Relaxed structures: RbBe4As3

One point defect at a time was put into RbBe4As3: As vacancy (8-fold site); Be-on-As antisite (8-fold site); Be interstitial. The perfect cell has 64 atoms. Its lattice was held, and the atoms relaxed.

RbBe4As3 (P4/mmm), relaxed in PBEsol:
{"group": "P4/mmm", "cell": {"a": 3.752, "c": 9.953}, "sites": [["As", "1b", 0, 0, 0.5], ["As", "2h", 0.5, 0.5, 0.2292], ["Be", "4i", 0, 0.5, 0.3534], ["Rb", "1a", 0, 0, 0]]}

RbBe4As3 (P4/mmm), relaxed in r2SCAN+D3(BJ)-ATM:
{"group": "P4/mmm", "cell": {"a": 3.762, "c": 9.99}, "sites": [["As", "1b", 0, 0, 0.5], ["As", "2h", 0.5, 0.5, 0.2313], ["Be", "4i", 0, 0.5, 0.3536], ["Rb", "1a", 0, 0, 0]]}

A neutral As vacancy (8-fold site) in RbBe4As3 (P4/mmm), 64-atom cell, spin-polarized, relaxed in r2SCAN:
{"group": "I4/mmm", "cell": {"a": 10.696, "c": 20.14}, "sites": [["As", "2b", 0, 0, 0.5], ["As", "4c", 0, 0.5, 0], ["As", "8h", 0.2492, 0.2492, 0.5], ["As", "16n", 0, 0.2434, 0.1283], ["As", "16n", 0, 0.2512, 0.3656], ["Be", "16m", 0.1209, 0.1209, 0.0631], ["Be", "16m", 0.1253, 0.1253, 0.4257], ["Be", "32o", 0.1253, 0.3744, 0.0725], ["Rb", "4d", 0, 0.5, 0.25], ["Rb", "4e", 0, 0, 0.2479], ["Rb", "8f", 0.25, 0.25, 0.25]]}

A neutral As vacancy (8-fold site) in RbBe4As3 (P4/mmm), 64-atom cell, spin-polarized, relaxed in PBEsol:
{"group": "I4/mmm", "cell": {"a": 10.613, "c": 19.906}, "sites": [["As", "2b", 0, 0, 0.5], ["As", "4c", 0, 0.5, 0], ["As", "8h", 0.2492, 0.2492, 0.5], ["As", "16n", 0, 0.2424, 0.1296], ["As", "16n", 0, 0.2514, 0.3636], ["Be", "16m", 0.1191, 0.1191, 0.0622], ["Be", "16m", 0.1255, 0.1255, 0.4251], ["Be", "32o", 0.1255, 0.3743, 0.0727], ["Rb", "4d", 0, 0.5, 0.25], ["Rb", "4e", 0, 0, 0.2482], ["Rb", "8f", 0.25, 0.25, 0.25]]}

A neutral As vacancy (8-fold site) in RbBe4As3 (P4/mmm), 64-atom cell, spin-polarized, relaxed in r2SCAN+D3(BJ)-ATM:
{"group": "I4/mmm", "cell": {"a": 10.639, "c": 19.98}, "sites": [["As", "2b", 0, 0, 0.5], ["As", "4c", 0, 0.5, 0], ["As", "8h", 0.2492, 0.2492, 0.5], ["As", "16n", 0, 0.2432, 0.129], ["As", "16n", 0, 0.2512, 0.3647], ["Be", "16m", 0.1202, 0.1202, 0.0629], ["Be", "16m", 0.1253, 0.1253, 0.4254], ["Be", "32o", 0.1254, 0.3744, 0.0727], ["Rb", "4d", 0, 0.5, 0.25], ["Rb", "4e", 0, 0, 0.248], ["Rb", "8f", 0.25, 0.25, 0.25]]}

A neutral Be-on-As antisite (8-fold site) in RbBe4As3 (P4/mmm), 64-atom cell, relaxed in r2SCAN:
{"group": "I4/mmm", "cell": {"a": 10.696, "c": 20.14}, "sites": [["As", "2b", 0, 0, 0.5], ["As", "4c", 0, 0.5, 0], ["As", "8h", 0.2494, 0.2494, 0], ["As", "16n", 0, 0.2475, 0.1312], ["As", "16n", 0, 0.2504, 0.366], ["Be", "2a", 0, 0, 0], ["Be", "16m", 0.1137, 0.1137, 0.066], ["Be", "16m", 0.1261, 0.1261, 0.4266], ["Be", "32o", 0.1254, 0.3733, 0.0725], ["Rb", "4d", 0, 0.5, 0.25], ["Rb", "4e", 0, 0, 0.2487], ["Rb", "8f", 0.25, 0.25, 0.25]]}

A neutral Be-on-As antisite (8-fold site) in RbBe4As3 (P4/mmm), 64-atom cell, relaxed in PBEsol:
{"group": "I4/mmm", "cell": {"a": 10.613, "c": 19.906}, "sites": [["As", "2b", 0, 0, 0.5], ["As", "4c", 0, 0.5, 0], ["As", "8h", 0.2493, 0.2493, 0], ["As", "16n", 0, 0.247, 0.1327], ["As", "16n", 0, 0.2504, 0.3642], ["Be", "2a", 0, 0, 0], ["Be", "16m", 0.1138, 0.1138, 0.066], ["Be", "16m", 0.1261, 0.1261, 0.4264], ["Be", "32o", 0.1254, 0.3734, 0.0728], ["Rb", "4d", 0, 0.5, 0.25], ["Rb", "4e", 0, 0, 0.2489], ["Rb", "8f", 0.25, 0.25, 0.25]]}

A neutral Be-on-As antisite (8-fold site) in RbBe4As3 (P4/mmm), 64-atom cell, relaxed in r2SCAN+D3(BJ)-ATM:
{"group": "I4/mmm", "cell": {"a": 10.639, "c": 19.98}, "sites": [["As", "2b", 0, 0, 0.5], ["As", "4c", 0, 0.5, 0], ["As", "8h", 0.2494, 0.2494, 0], ["As", "16n", 0, 0.2474, 0.1319], ["As", "16n", 0, 0.2504, 0.3652], ["Be", "2a", 0, 0, 0], ["Be", "16m", 0.1137, 0.1137, 0.0661], ["Be", "16m", 0.1261, 0.1261, 0.4264], ["Be", "32o", 0.1254, 0.3733, 0.0727], ["Rb", "4d", 0, 0.5, 0.25], ["Rb", "4e", 0, 0, 0.2488], ["Rb", "8f", 0.25, 0.25, 0.25]]}

A neutral Be interstitial in RbBe4As3 (P4/mmm), 64-atom cell, relaxed in r2SCAN:
{"group": "I4/mmm", "cell": {"a": 10.696, "c": 20.14}, "sites": [["As", "4e", 0, 0, 0.1178], ["As", "4e", 0, 0, 0.3697], ["As", "8g", 0, 0.5, 0.1393], ["As", "8i", 0, 0.2644, 0], ["As", "8j", 0, 0.2546, 0.5], ["As", "16m", 0.2492, 0.2492, 0.3664], ["Be", "2a", 0, 0, 0], ["Be", "16m", 0.1258, 0.1258, 0.4296], ["Be", "16m", 0.1348, 0.1348, 0.0657], ["Be", "32o", 0.1199, 0.3753, 0.4235], ["Rb", "16n", 0, 0.2475, 0.2494]]}

A neutral Be interstitial in RbBe4As3 (P4/mmm), 64-atom cell, relaxed in PBEsol:
{"group": "I4/mmm", "cell": {"a": 10.613, "c": 19.906}, "sites": [["As", "4e", 0, 0, 0.1167], ["As", "4e", 0, 0, 0.3701], ["As", "8g", 0, 0.5, 0.1433], ["As", "8i", 0, 0.268, 0], ["As", "8j", 0, 0.2576, 0.5], ["As", "16m", 0.2492, 0.2492, 0.3645], ["Be", "2a", 0, 0, 0], ["Be", "16m", 0.1268, 0.1268, 0.4306], ["Be", "16m", 0.1364, 0.1364, 0.0644], ["Be", "32o", 0.1191, 0.3763, 0.4218], ["Rb", "16n", 0, 0.2462, 0.2495]]}

A neutral Be interstitial in RbBe4As3 (P4/mmm), 64-atom cell, relaxed in r2SCAN+D3(BJ)-ATM:
{"group": "I4/mmm", "cell": {"a": 10.639, "c": 19.98}, "sites": [["As", "4e", 0, 0, 0.1185], ["As", "4e", 0, 0, 0.3691], ["As", "8g", 0, 0.5, 0.1402], ["As", "8i", 0, 0.2646, 0], ["As", "8j", 0, 0.2549, 0.5], ["As", "16m", 0.2492, 0.2492, 0.3656], ["Be", "2a", 0, 0, 0], ["Be", "16m", 0.1259, 0.1259, 0.4295], ["Be", "16m", 0.1349, 0.1349, 0.066], ["Be", "32o", 0.1199, 0.3754, 0.4232], ["Rb", "16n", 0, 0.2468, 0.2492]]}
